Relaxed crystal structures

PbFe3(PO4)(SO4)(OH)6 (R3m), relaxed in r2SCAN+U:
{"group": "R3m", "cell": {"a": 7.317, "c": 16.776}, "sites": [["Pb", "3a", 0, 0, -0.0021], ["Fe", "9b", 0.164, 0.836, 0.8279], ["H", "9b", 0.1337, 0.8663, 0.556], ["H", "9b", 0.1978, 0.8022, 0.1083], ["P", "3a", 0, 0, 0.6843], ["S", "3a", 0, 0, 0.3091], ["O", "3a", 0, 0, 0.3967], ["O", "3a", 0, 0, 0.5937], ["O", "9b", 0.1144, 0.8856, 0.7172], ["O", "9b", 0.1264, 0.8736, 0.1303], ["O", "9b", 0.207, 0.793, 0.5357], ["O", "9b", 0.2229, 0.7771, 0.9461]]}

PbFe2(AsO4)2(OH)2 (Cc), relaxed in r2SCAN+U:
{"group": "Cc", "cell": {"a": 16.766, "b": 7.637, "c": 12.282, "beta": 90.18}, "sites": [["Pb", "4a", -0.0051, 0.0085, 0.2518], ["Pb", "4a", 0.2516, 0.749, 0.0028], ["Fe", "4a", 0.3755, 0.1334, 0.1337], ["Fe", "4a", 0.6269, 0.857, 0.13], ["Fe", "4a", 0.3723, 0.136, 0.8724], ["Fe", "4a", 0.6257, 0.8627, 0.8698], ["As", "4a", 0.0445, 0.7343, -0.002], ["As", "4a", 0.9577, 0.2629, -0.0009], ["As", "4a", 0.2116, 0.0018, 0.2515], ["As", "4a", 0.7874, -0.0038, 0.2508], ["O", "4a", 0.0161, 0.2487, 0.1121], ["O", "4a", 0.9902, 0.7389, 0.1155], ["O", "4a", 0.0155, 0.248, 0.8864], ["O", "4a", 0.9843, 0.7497, 0.8875], ["O", "4a", 0.0931, 0.5357, -0.0031], ["O", "4a", 0.9076, 0.46, 0.0009], ["O", "4a", 0.113, 0.8913, -0.002], ["O", "4a", 0.8894, 0.1045, 0.0003], ["O", "4a", 0.1503, 0.1777, 0.2427], ["O", "4a", 0.8504, 0.8235, 0.2427], ["O", "4a", 0.1519, 0.1752, 0.7592], ["O", "4a", 0.848, 0.8276, 0.762], ["O", "4a", 0.2717, 0.9975, 0.1411], ["O", "4a", 0.7292, 0.0003, 0.1382], ["O", "4a", 0.2716, 0.9918, 0.8626], ["O", "4a", 0.7262, 0.0111, 0.8602], ["O", "4a", 0.1608, 0.2342, -0.0011], ["O", "4a", 0.8427, 0.7628, 0.0039], ["O", "4a", 0.4185, -0.0066, 0.2522], ["O", "4a", 0.5791, 0.0152, 0.2408], ["H", "4a", 0.1431, 0.1119, -0.0019], ["H", "4a", 0.8595, 0.8857, 0.0034], ["H", "4a", 0.4764, 0.9758, 0.2528], ["H", "4a", 0.5537, 0.111, 0.2001]]}

Zn2FeV3O11 (P-1), relaxed in r2SCAN+U:
{"group": "P-1", "cell": {"a": 6.5, "b": 6.818, "c": 9.88, "alpha": 97.75, "beta": 102.24, "gamma": 100.96}, "sites": [["Zn", "2i", 0.1767, 0.3783, 0.3355], ["Zn", "2i", 0.2136, 0.9932, 0.7181], ["Fe", "2i", 0.3063, 0.323, 0.9968], ["V", "2i", 0.2491, 0.8242, 0.0242], ["V", "2i", 0.3034, 0.9256, 0.384], ["V", "2i", 0.3243, 0.5132, 0.709], ["O", "2i", 0.0135, 0.2826, 1.007], ["O", "2i", 0.1107, 0.0648, 0.3494], ["O", "2i", 0.152, 0.6802, 0.7199], ["O", "2i", 0.1917, 0.6846, 0.356], ["O", "2i", 0.2548, 0.2995, 0.783], ["O", "2i", 0.287, 0.0268, 0.9359], ["O", "2i", 0.3038, 0.4291, 0.5423], ["O", "2i", 0.3506, 0.9239, 0.1945], ["O", "2i", 0.3749, 0.6235, 0.9863], ["O", "2i", 0.3862, 0.9908, 0.5777], ["O", "2i", 0.3958, 0.3735, 0.2152]]}

Ba3Fe3Ge2NbO14 (P321), relaxed in r2SCAN+U:
{"group": "P321", "cell": {"a": 8.679, "c": 5.279}, "sites": [["Ba", "3e", 0.4276, 0, 0], ["Fe", "3f", 0.7543, 0, 0.5], ["Nb", "1a", 0, 0, 0], ["Ge", "2d", "1/3", "2/3", 0.5212], ["O", "2d", "1/3", "2/3", 0.1961], ["O", "6g", 0.0955, 0.2123, 0.2256], ["O", "6g", 0.1689, 0.7045, 0.6584]]}

Ba3Fe3Ge2NbO14 (P321), relaxed in r2SCANh:
{"group": "P321", "cell": {"a": 8.666, "c": 5.251}, "sites": [["Ba", "3e", 0.4273, 0, 0], ["Fe", "3f", 0.7538, 0, 0.5], ["Nb", "1a", 0, 0, 0], ["Ge", "2d", "1/3", "2/3", 0.5208], ["O", "2d", "1/3", "2/3", 0.195], ["O", "6g", 0.0966, 0.2121, 0.226], ["O", "6g", 0.1689, 0.7043, 0.6567]]}

CaFeAsO5 (P-1), relaxed in r2SCAN+U:
{"group": "P-1", "cell": {"a": 5.703, "b": 5.292, "c": 6.952, "alpha": 98.07, "beta": 107.12, "gamma": 109.49}, "sites": [["Ca", "2i", 0.811, 0.1549, 0.2893], ["As", "1e", 0.5, 0.5, 0], ["As", "1h", 0.5, 0.5, 0.5], ["Fe", "2i", 0.1919, 0.8272, 0.2366], ["O", "2i", 0.5262, 0.3912, 0.2462], ["O", "2i", 0.164, 0.2311, 0.8865], ["O", "2i", 0.714, 0.8642, 0.5343], ["O", "2i", 0.1954, 0.5601, 0.3878], ["O", "2i", 0.375, 0.7665, 0.0639]]}
